Relaxed crystal structures

SrInN (P4/nmm), relaxed in r2SCAN+rVV10:
{"group": "P4/nmm", "origin": 2, "cell": {"a": 3.859, "c": 8.273}, "sites": [["In", "2c", 0.25, 0.25, 0.0858], ["N", "2c", 0.25, 0.25, 0.3357], ["Sr", "2c", 0.25, 0.25, 0.6434]]}

SrInN (P4/nmm), relaxed in PBEsol:
{"group": "P4/nmm", "origin": 2, "cell": {"a": 3.843, "c": 8.234}, "sites": [["In", "2c", 0.25, 0.25, 0.0861], ["N", "2c", 0.25, 0.25, 0.3372], ["Sr", "2c", 0.25, 0.25, 0.6435]]}

SrInI (P-3m1), relaxed in r2SCAN+rVV10:
{"group": "P-3m1", "cell": {"a": 4.765, "c": 11.864}, "sites": [["In", "2d", "1/3", "2/3", 0.0121], ["Sr", "2c", 0, 0, 0.207], ["I", "2d", "1/3", "2/3", 0.6397]]}

Sr5In4N2 (Immm), relaxed in r2SCAN+rVV10:
{"group": "Immm", "cell": {"a": 3.729, "b": 30.027, "c": 5.19}, "sites": [["Sr", "2a", 0, 0, 0], ["Sr", "4h", 0, 0.1561, 0.5], ["Sr", "4h", 0, 0.2732, 0.5], ["In", "4g", 0, 0.45, 0], ["In", "4h", 0, 0.3987, 0.5], ["N", "4g", 0, 0.287, 0]]}

Sr3In3N (Cmcm), relaxed in r2SCAN+rVV10:
{"group": "Cmcm", "cell": {"a": 3.796, "b": 38.678, "c": 5.149}, "sites": [["In", "4c", 0, 0.5191, 0.25], ["In", "4c", 0, 0.5955, 0.25], ["In", "4c", 0, 0.3645, 0.25], ["Sr", "4c", 0, 0.9421, 0.25], ["Sr", "4c", 0, 0.1773, 0.25], ["Sr", "4c", 0, 0.2679, 0.25], ["N", "4c", 0, 0.7211, 0.25]]}

SrInGe (Pnma), relaxed in r2SCAN+rVV10:
{"group": "Pnma", "cell": {"a": 5.013, "b": 4.051, "c": 16.017}, "sites": [["Ge", "4c", 0.0824, 0.25, 0.0401], ["In", "4c", -0.0006, 0.25, 0.207], ["Sr", "4c", 0.4815, 0.25, 0.8871]]}

Sr2InGe (Amm2), relaxed in r2SCAN+rVV10:
{"group": "Amm2", "cell": {"a": 4.456, "b": 4.79, "c": 11.985}, "sites": [["In", "2a", 0, 0, 0.066], ["Ge", "2b", 0.5, 0, 0.925], ["Sr", "2b", 0.5, 0, 0.642], ["Sr", "2a", 0, 0, 0.3612]]}
